Relaxed structures from a DFT study of the aqueous cleavage of the Sc-O bond of Sc(OH)F(H2O)-OSc(OH)2(H2O) (a cluster model of Sc2O3) by water; 3 further explicit waters, hydrolysis

They can include metastable forms and fragments. Learned potentials proposed many of the starting structures.

The reactants' complex (1 F, 15 H, 10 O and 2 Sc atoms, singlet), relaxed in B3LYP-D4 in a continuum of water:
28
pbc="F F F"
O -2.815 0.283 0.119
Sc -1.573 1.824 -0.096
O -2.383 3.458 -0.77
O -0.41 1.97 1.542
O -0.196 0.993 -1.331
Sc 0.752 -0.897 -0.946
O 1.498 -2.666 -0.299
O -1.299 -1.66 -0.833
F 1.082 -1.23 -2.825
O 2.151 2.437 0.838
O 2.57 0.311 -0.685
O 0.51 -0.51 1.277
O -0.677 -3.792 0.774
H -3.751 0.288 -0.124
H -2.331 4.382 -0.492
H -0.707 2.288 2.406
H 0.268 1.56 -1.965
H 1.901 -3.258 -0.95
H -1.964 -0.996 -0.469
H -1.327 -2.459 -0.253
H 1.201 2.349 1.128
H 2.191 3.266 0.337
H 3.361 -0.142 -0.356
H 2.454 1.134 -0.117
H -0.06 -1.148 1.732
H 0.172 0.397 1.53
H -0.825 -4.681 0.419
H 0.21 -3.502 0.412

The products' complex (1 F, 15 H, 10 O and 2 Sc atoms, singlet), relaxed in B3LYP-D4 in a continuum of water:
28
pbc="F F F"
O -1.826 0.568 1.714
Sc -0.125 1.577 1.946
O 1.075 0.108 2.597
O -0.267 3.123 3.13
O 0.492 2.138 0.088
Sc 0.429 -1.901 -0.914
O -0.698 -3.501 -1.149
O 0.205 -1.031 -2.959
F 2.092 -2.808 -1.344
O -0.707 1.447 -2.226
O -1.376 -0.648 -0.56
O 1.7 -0.063 -0.701
O 0.636 -2.03 1.235
H -2.725 0.907 1.827
H 2.023 0.229 2.754
H -1.414 0.114 -1.178
H 1.038 2.932 -0.005
H -1.658 -3.478 -1.037
H -0.42 -1.473 -3.555
H -0.085 -0.086 -2.908
H -0.277 1.838 -1.415
H -1.211 2.156 -2.652
H -1.6 -0.252 0.34
H 0.028 3.27 4.038
H 1.303 0.81 -0.4
H 2.523 -0.175 -0.202
H 0.018 -2.58 1.738
H 0.827 -1.193 1.797
